Relaxed structures from a DFT study of ZrCp(NMe2)3 adsorbed on amorphous SiO2 with 4.1 Si-CH3 per nm²

They can include metastable forms and reference structures, such as a clean host or a free molecule. Learned potentials proposed many of the starting structures, and made any amorphous part.

A slab (C17H47N3O54Si29Zr), relaxed in r2SCAN+rVV10 with the first 34 atoms held:
151
Lattice="12.0481 0 0 -0.1842 12.0409 0 0 0 35" pbc="T T F"
H 6.495 8.504 5
H 1.397 2.37 5.221
H 5.891 4.253 5.189
H 11.44 11.547 5.236
O 0.269 11.591 5.618
O 0.771 2.226 5.933
O 8.161 3.645 6.092
H 10.633 4.226 6.212
Si 6.606 3.958 6.436
Si 6.571 8.685 6.449
Si 0.771 0.764 6.654
O 7.192 10.182 6.744
H 2.94 4.14 6.884
Si 9.444 3.98 7.027
O 5.941 2.668 7.147
O 7.549 7.546 7.092
O 5.076 8.57 7.086
O 2.237 0.405 7.21
O 6.488 5.182 7.481
O 9.145 0.083 7.704
O 11.695 0.874 7.784
O 9.067 5.368 7.81
O 3.884 10.753 7.875
O 9.703 2.679 7.951
Si 7.654 6.183 7.968
Si 7.948 10.878 8
Si 3.326 0.06 8.346
Si 10.2 1.178 8.301
Si 4.285 9.267 8.312
O 8.806 9.659 8.647
O 2.967 8.441 8.835
O 6.863 11.426 9.101
O 5.329 9.28 9.562
O 2.308 11.819 9.685
Si 2.994 4.303 8.335
O 2.981 5.896 8.484
O 4.469 1.165 8.659
Si 5.355 2.519 8.666
O 4.365 3.745 8.985
O 1.777 3.617 9.164
O 7.328 6.456 9.525
Si 2.848 7.032 9.595
O 6.513 2.627 9.813
O 10.331 1.082 9.901
Si 9.225 9.485 10.203
O 1.421 6.826 10.341
O 10.707 10.041 10.435
O 11.71 3.265 10.585
O 4.148 7.029 10.581
Si 1.281 3.335 10.683
O 9.044 7.974 10.715
Si 7.104 11.453 10.711
O 9.018 3.138 10.824
Si 10.44 2.327 10.935
Si 4.984 8.396 10.917
Si 7.569 2.408 11.025
Si 7.707 7.085 10.962
Si 2.027 0.319 11.132
O 7.916 0.84 11.065
O 8.208 10.358 11.092
O 1.978 1.954 11.218
O 0.338 11.859 11.353
O 6.426 7.955 11.514
O 1.66 4.598 11.666
Si 11.463 10.606 11.744
O 5.885 11.212 11.746
Si 1.172 6.157 11.805
O 3.973 9.245 11.854
O 8.072 5.98 12.059
O 0.352 9.363 12.183
O 2.792 11.66 12.25
O 10.736 1.76 12.406
O 11.723 6.202 12.436
O 7.047 2.725 12.536
O 1.957 7.197 12.802
Si 3.382 10.304 12.935
O 10.416 11.183 12.859
H 10.414 4.298 13.165
H 8.936 3.426 13.294
Si 1.165 8.548 13.322
Si 5.995 11.184 13.407
Si 10.313 0.64 13.498
Si 8.584 5.826 13.61
C 9.493 4.227 13.745
H 7.091 9.063 13.731
H 8.311 10.324 13.706
O 8.749 0.955 13.832
O 6.205 0.668 13.925
Si 7.346 1.804 13.887
H 2.489 3.435 13.927
O 2.269 9.577 13.87
H 4.249 3.525 13.971
Si 11.331 6.64 14.002
O 9.735 6.945 13.993
O 4.564 10.657 13.951
C 7.311 10.082 14.053
H 3.274 4.933 14.45
O 0.052 8.046 14.375
C 3.335 3.843 14.499
H 6.338 5.352 14.477
H 6.698 7.076 14.531
C 7.118 6.082 14.702
H 0.333 0.697 14.803
H 9.755 3.961 14.767
H -0.057 4.383 14.844
C 11.317 0.812 15.024
H 7.294 10.105 15.145
C -0.074 5.406 15.217
H 3.685 7.528 15.341
H 2.554 1.474 15.376
H 4.313 1.539 15.514
H 11.168 1.793 15.481
C 7.139 2.736 15.458
H 6.117 3.118 15.527
H 0.952 5.683 15.48
H 7.827 3.558 15.623
H 11.047 0.051 15.759
H 7.375 6.01 15.761
C 3.38 1.937 15.939
N 3.305 3.384 15.872
H 4.781 6.336 16.041
H 11.401 5.42 16.148
H 7.268 2.017 16.272
C 4.008 7.071 16.289
H 1.501 7.964 16.573
H 0.875 2.615 16.839
H 4.482 7.864 16.89
H 3.299 1.585 16.973
N 2.906 6.439 16.982
H 6.391 4.663 17.437
C 1.919 7.401 17.419
Zr 3.187 4.499 17.603
H 11.513 3.309 17.655
C 0.493 2.942 17.806
H 1.092 6.895 17.922
H 5.429 2.262 18.137
H 2.35 8.137 18.116
C 5.687 4.473 18.233
N 1.34 3.971 18.367
H 0.421 2.061 18.464
C 5.179 3.203 18.603
H 5.287 6.505 19.049
C 5.108 5.44 19.083
H 11.849 4.8 19.545
C 0.827 4.416 19.644
C 4.284 3.389 19.679
C 4.24 4.773 19.974
H 1.435 5.224 20.055
H 3.725 2.615 20.184
H 0.796 3.602 20.387
H 3.655 5.239 20.752

A slab (C17H47N3O54Si29Zr), relaxed in r2SCAN+rVV10 with the first 34 atoms held:
151
Lattice="12.0481 0 0 -0.1842 12.0409 0 0 0 35" pbc="T T F"
H 6.495 8.504 5
H 1.397 2.37 5.221
H 5.891 4.253 5.189
H 11.44 11.547 5.236
O 0.269 11.591 5.618
O 0.771 2.226 5.933
O 8.161 3.645 6.092
H 10.633 4.226 6.212
Si 6.606 3.958 6.436
Si 6.571 8.685 6.449
Si 0.771 0.764 6.654
O 7.192 10.182 6.744
H 2.94 4.14 6.884
Si 9.444 3.98 7.027
O 5.941 2.668 7.147
O 7.549 7.546 7.092
O 5.076 8.57 7.086
O 2.237 0.405 7.21
O 6.488 5.182 7.481
O 9.145 0.083 7.704
O 11.695 0.874 7.784
O 9.067 5.368 7.81
O 3.884 10.753 7.875
O 9.703 2.679 7.951
Si 7.654 6.183 7.968
Si 7.948 10.878 8
Si 3.326 0.06 8.346
Si 10.2 1.178 8.301
Si 4.285 9.267 8.312
O 8.806 9.659 8.647
O 2.967 8.441 8.835
O 6.863 11.426 9.101
O 5.329 9.28 9.562
O 2.308 11.819 9.685
Si 2.994 4.304 8.335
O 2.984 5.898 8.482
O 4.469 1.165 8.659
Si 5.355 2.519 8.665
O 4.364 3.745 8.985
O 1.777 3.622 9.168
O 7.334 6.454 9.529
Si 2.85 7.031 9.595
O 6.517 2.63 9.806
O 10.334 1.084 9.902
Si 9.227 9.487 10.203
O 1.423 6.82 10.343
O 10.71 10.041 10.437
O 11.714 3.267 10.591
O 4.15 7.028 10.58
Si 1.285 3.336 10.687
O 9.045 7.977 10.716
Si 7.106 11.456 10.71
O 9.022 3.141 10.819
Si 10.443 2.329 10.937
Si 4.985 8.396 10.916
Si 7.571 2.415 11.021
Si 7.709 7.088 10.965
Si 2.027 0.316 11.132
O 7.912 0.845 11.066
O 8.211 10.363 11.091
O 1.979 1.951 11.214
O 0.342 11.851 11.366
O 6.427 7.958 11.514
O 1.67 4.594 11.674
O 5.884 11.208 11.738
Si 1.185 6.155 11.81
Si 11.455 10.606 11.754
O 3.974 9.244 11.853
O 8.073 5.994 12.076
O 0.327 9.356 12.211
O 2.8 11.661 12.244
O 10.735 1.765 12.41
O 7.048 2.747 12.525
O 11.741 6.191 12.459
O 1.968 7.206 12.797
Si 3.388 10.306 12.932
O 10.398 11.19 12.854
H 10.415 4.305 13.188
H 8.924 3.453 13.288
Si 1.173 8.549 13.332
Si 5.994 11.201 13.399
Si 10.298 0.646 13.5
Si 8.591 5.848 13.624
H 7.094 9.089 13.742
H 8.315 10.349 13.703
O 8.736 0.975 13.83
C 9.487 4.24 13.757
O 6.187 0.693 13.891
Si 7.332 1.826 13.881
H 4.352 4.102 13.896
O 2.274 9.586 13.869
O 4.569 10.663 13.947
H 3.41 1.776 14.029
Si 11.343 6.641 14.017
O 9.754 6.961 13.998
C 7.315 10.111 14.055
H 2.733 4.72 14.194
H 1.844 2.576 14.25
O 0.087 8.028 14.405
H 6.355 5.411 14.536
H 6.748 7.128 14.602
C 3.645 4.37 14.7
C 7.152 6.124 14.746
C 2.729 2.194 14.785
H 9.731 3.956 14.779
H 0.285 0.521 14.859
H -0.044 4.382 14.873
C 11.291 0.792 15.035
H 7.301 10.143 15.148
H 4.061 5.21 15.254
C 11.951 5.401 15.255
H 2.39 1.378 15.43
H 11.269 1.812 15.422
C 7.098 2.757 15.445
H 6.071 3.136 15.466
N 3.361 3.247 15.566
H 7.781 3.578 15.633
H 0.909 5.694 15.562
H 10.901 0.127 15.809
H 7.444 6.03 15.795
H 4.154 0.39 16.124
H 11.325 5.397 16.151
H 7.178 2.04 16.267
H 5.621 11.952 16.482
C 4.83 0.132 16.942
H 5.499 5.413 16.913
H 0.827 3.573 17.303
H 4.278 11.241 17.397
H 2.923 5.903 17.497
H 11.893 2.128 17.589
Zr 3.682 2.811 17.584
C 4.962 5.044 17.773
N 4.936 1.202 17.918
C 0.669 2.737 17.992
N 1.878 1.958 18.137
C 3.604 5.302 18.082
H 6.916 0.715 18.476
H 0.887 0.149 18.58
H 6.496 3.819 18.812
C 5.489 4.209 18.779
C 5.917 0.861 18.919
C 1.665 0.811 18.992
H 0.319 3.151 18.953
H 2.585 0.234 19.091
C 3.294 4.626 19.285
H 5.475 11.958 19.424
H 5.995 1.635 19.682
C 4.459 3.944 19.712
H 2.337 4.619 19.783
H 1.333 1.103 20.002
H 4.537 3.322 20.592

A slab (C17H47N3O54Si29Zr), relaxed in r2SCAN+rVV10 with the first 34 atoms held:
151
Lattice="12.0481 0 0 -0.1842 12.0409 0 0 0 35" pbc="T T F"
H 6.495 8.504 5
H 1.397 2.37 5.221
H 5.891 4.253 5.189
H 11.44 11.547 5.236
O 0.269 11.591 5.618
O 0.771 2.226 5.933
O 8.161 3.645 6.092
H 10.633 4.226 6.212
Si 6.606 3.958 6.436
Si 6.571 8.685 6.449
Si 0.771 0.764 6.654
O 7.192 10.182 6.744
H 2.94 4.14 6.884
Si 9.444 3.98 7.027
O 5.941 2.668 7.147
O 7.549 7.546 7.092
O 5.076 8.57 7.086
O 2.237 0.405 7.21
O 6.488 5.182 7.481
O 9.145 0.083 7.704
O 11.695 0.874 7.784
O 9.067 5.368 7.81
O 3.884 10.753 7.875
O 9.703 2.679 7.951
Si 7.654 6.183 7.968
Si 7.948 10.878 8
Si 3.326 0.06 8.346
Si 10.2 1.178 8.301
Si 4.285 9.267 8.312
O 8.806 9.659 8.647
O 2.967 8.441 8.835
O 6.863 11.426 9.101
O 5.329 9.28 9.562
O 2.308 11.819 9.685
Si 2.996 4.307 8.335
O 2.992 5.901 8.481
O 4.469 1.164 8.659
Si 5.356 2.518 8.665
O 4.364 3.743 8.986
O 1.775 3.636 9.169
O 7.33 6.454 9.527
Si 2.85 7.032 9.596
O 6.515 2.626 9.809
O 10.337 1.088 9.901
Si 9.223 9.484 10.204
O 1.424 6.818 10.343
O 10.704 10.042 10.439
O 11.71 3.275 10.587
O 4.147 7.032 10.585
Si 1.281 3.343 10.686
O 9.043 7.973 10.716
Si 7.107 11.457 10.71
O 9.02 3.141 10.827
Si 10.444 2.333 10.937
Si 4.984 8.399 10.917
Si 7.572 2.408 11.022
Si 7.704 7.087 10.964
Si 2.024 0.321 11.128
O 7.928 0.842 11.055
O 8.204 10.355 11.094
O 1.976 1.956 11.204
O 0.337 11.86 11.352
O 6.426 7.962 11.513
O 1.66 4.596 11.683
Si 11.463 10.608 11.746
O 5.888 11.233 11.748
Si 1.177 6.159 11.813
O 3.98 9.253 11.855
O 8.056 5.989 12.074
O 0.35 9.365 12.188
O 2.792 11.663 12.242
O 10.747 1.768 12.409
O 7.04 2.72 12.529
O 11.73 6.207 12.45
O 1.962 7.206 12.802
Si 3.385 10.312 12.932
O 10.419 11.189 12.863
H 10.406 4.326 13.168
H 8.921 3.464 13.271
Si 1.171 8.555 13.325
Si 6.001 11.194 13.408
Si 10.316 0.647 13.499
Si 8.574 5.852 13.625
H 3.746 1.869 13.741
C 9.484 4.25 13.744
H 7.098 9.069 13.706
H 8.314 10.335 13.72
O 8.752 0.963 13.819
O 6.215 0.672 13.949
Si 7.351 1.815 13.889
O 2.273 9.589 13.869
O 4.564 10.676 13.948
H 2.04 2.251 13.994
Si 11.321 6.663 14.005
O 9.73 6.978 13.98
C 7.31 10.082 14.049
H 4.329 4.164 14.084
H 2.638 4.588 14.354
O 0.064 8.053 14.385
C 2.97 1.967 14.515
H 6.328 5.412 14.532
H 6.731 7.126 14.606
C 7.131 6.119 14.746
H 0.319 0.693 14.843
H 9.739 3.955 14.76
H -0.012 4.425 14.85
C 3.547 4.233 14.859
C 11.299 0.81 15.042
H 2.822 0.984 14.962
H 7.278 10.088 15.142
C 11.906 5.428 15.255
C 7.162 2.758 15.45
H 11.143 1.787 15.502
N 3.329 2.953 15.509
H 6.11 3.032 15.575
H 7.766 3.65 15.562
H 3.854 5.005 15.571
H 0.82 5.754 15.655
H 11.006 0.045 15.764
H 7.407 6.018 15.798
H 4.775 0.171 16.115
H 11.214 5.361 16.097
H 7.413 2.075 16.265
H 0.64 2.9 16.833
H 2.292 0.013 17.126
C 4.481 0.433 17.12
H 5.218 6.177 17.33
Zr 3.666 2.832 17.555
C 3.172 0.355 17.652
H 3.569 5.653 17.727
C 0.596 3.18 17.887
H 6.385 1.117 18.038
H 11.909 3.993 17.991
C 5.324 0.944 18.129
H 7.124 4.698 18.067
C 4.613 5.607 18.052
N 5.066 4.229 18.175
N 1.901 3.585 18.35
H 0.198 2.318 18.454
C 6.399 4.189 18.724
H 6.739 3.164 18.859
C 3.21 0.813 18.992
H 4.674 6.132 19.018
C 4.542 1.182 19.286
H 2.367 0.882 19.663
C 1.858 4.022 19.729
H 6.449 4.696 19.7
H 1.214 4.906 19.848
H 2.858 4.291 20.08
H 4.897 1.588 20.222
H 1.462 3.243 20.404

A slab (C17H47N3O54Si29Zr), relaxed in r2SCAN+rVV10 with the first 34 atoms held:
151
Lattice="12.0481 0 0 -0.1842 12.0409 0 0 0 35" pbc="T T F"
H 6.495 8.504 5
H 1.397 2.37 5.221
H 5.891 4.253 5.189
H 11.44 11.547 5.236
O 0.269 11.591 5.618
O 0.771 2.226 5.933
O 8.161 3.645 6.092
H 10.633 4.226 6.212
Si 6.606 3.958 6.436
Si 6.571 8.685 6.449
Si 0.771 0.764 6.654
O 7.192 10.182 6.744
H 2.94 4.14 6.884
Si 9.444 3.98 7.027
O 5.941 2.668 7.147
O 7.549 7.546 7.092
O 5.076 8.57 7.086
O 2.237 0.405 7.21
O 6.488 5.182 7.481
O 9.145 0.083 7.704
O 11.695 0.874 7.784
O 9.067 5.368 7.81
O 3.884 10.753 7.875
O 9.703 2.679 7.951
Si 7.654 6.183 7.968
Si 7.948 10.878 8
Si 3.326 0.06 8.346
Si 10.2 1.178 8.301
Si 4.285 9.267 8.312
O 8.806 9.659 8.647
O 2.967 8.441 8.835
O 6.863 11.426 9.101
O 5.329 9.28 9.562
O 2.308 11.819 9.685
Si 2.995 4.302 8.335
O 2.985 5.896 8.483
O 4.469 1.164 8.658
Si 5.355 2.518 8.665
O 4.365 3.744 8.986
O 1.776 3.619 9.163
O 7.333 6.456 9.528
Si 2.852 7.031 9.594
O 6.514 2.624 9.809
O 10.336 1.083 9.9
Si 9.223 9.487 10.203
O 1.423 6.825 10.339
O 10.701 10.054 10.438
O 11.709 3.27 10.586
O 4.15 7.028 10.581
Si 1.28 3.335 10.682
O 9.048 7.976 10.715
Si 7.102 11.454 10.712
O 9.018 3.138 10.817
Si 10.44 2.329 10.933
Si 4.987 8.396 10.917
Si 7.57 2.407 11.022
Si 7.712 7.086 10.964
Si 2.029 0.316 11.133
O 7.92 0.84 11.062
O 8.201 10.354 11.094
O 1.971 1.951 11.215
O 0.347 11.843 11.371
O 6.428 7.954 11.516
O 1.666 4.596 11.665
O 5.885 11.218 11.749
Si 1.18 6.155 11.802
Si 11.451 10.604 11.757
O 3.978 9.242 11.858
O 8.082 5.988 12.068
O 0.305 9.339 12.206
O 2.808 11.666 12.242
O 10.735 1.763 12.404
O 11.731 6.196 12.437
O 7.047 2.728 12.529
O 1.962 7.202 12.797
Si 3.385 10.309 12.932
O 10.407 11.191 12.868
H 10.414 4.29 13.141
H 8.935 3.421 13.266
Si 1.16 8.545 13.326
Si 5.989 11.198 13.412
Si 10.308 0.651 13.504
Si 8.589 5.813 13.618
C 9.496 4.213 13.724
H 8.305 10.323 13.702
O 8.745 0.965 13.838
H 7.07 9.075 13.77
O 6.195 0.683 13.925
Si 7.339 1.817 13.89
H 4.369 3.867 13.919
O 2.255 9.592 13.851
Si 11.344 6.619 14.004
O 9.751 6.921 14.017
O 4.562 10.661 13.951
H 2.648 4.168 14.112
C 7.306 10.099 14.065
H 3.786 5.523 14.17
H 6.308 5.412 14.423
O 0.08 8.011 14.403
C 3.639 4.485 14.47
H 6.785 7.098 14.6
H 9.758 3.932 14.742
C 7.13 6.068 14.712
H 0.342 0.71 14.787
H 4.336 7.54 14.825
H 11.892 4.333 14.873
C 11.329 0.824 15.023
C -0.051 5.365 15.201
H 7.299 10.151 15.157
H 1.017 5.552 15.346
H 11.187 1.8 15.49
C 7.145 2.755 15.455
H 6.194 3.295 15.481
H 7.936 3.46 15.691
H 11.069 0.057 15.755
H 4.133 2.223 15.762
H 7.345 5.9 15.77
H 2.429 2.67 15.896
N 3.758 4.316 15.903
C 4.151 7.672 15.88
H 1.943 7.39 16.037
C 3.442 2.934 16.24
H 11.516 5.469 16.177
H 7.109 2.007 16.252
C 2.89 7.588 16.517
H 6.173 8.095 16.694
C 5.114 7.977 16.863
H 3.474 2.771 17.32
Zr 4.201 5.638 17.472
H 1.425 4.598 17.615
C 3.074 7.852 17.894
C 4.451 8.085 18.11
H 7.211 3.527 18.192
H 5.466 3.262 18.266
H 8.103 5.781 18.294
N 6.047 5.293 18.352
C 6.278 3.889 18.645
H 7.011 7.14 18.613
H 2.301 7.857 18.649
C 1.607 4.627 18.693
C 7.169 6.08 18.8
N 3.009 4.859 18.968
H 1.272 3.664 19.109
H 0.961 5.409 19.126
H 4.916 8.292 19.063
H 6.348 3.712 19.73
H 7.345 5.95 19.88
C 3.272 4.89 20.388
H 4.332 5.07 20.576
H 2.996 3.938 20.867
H 2.697 5.681 20.898
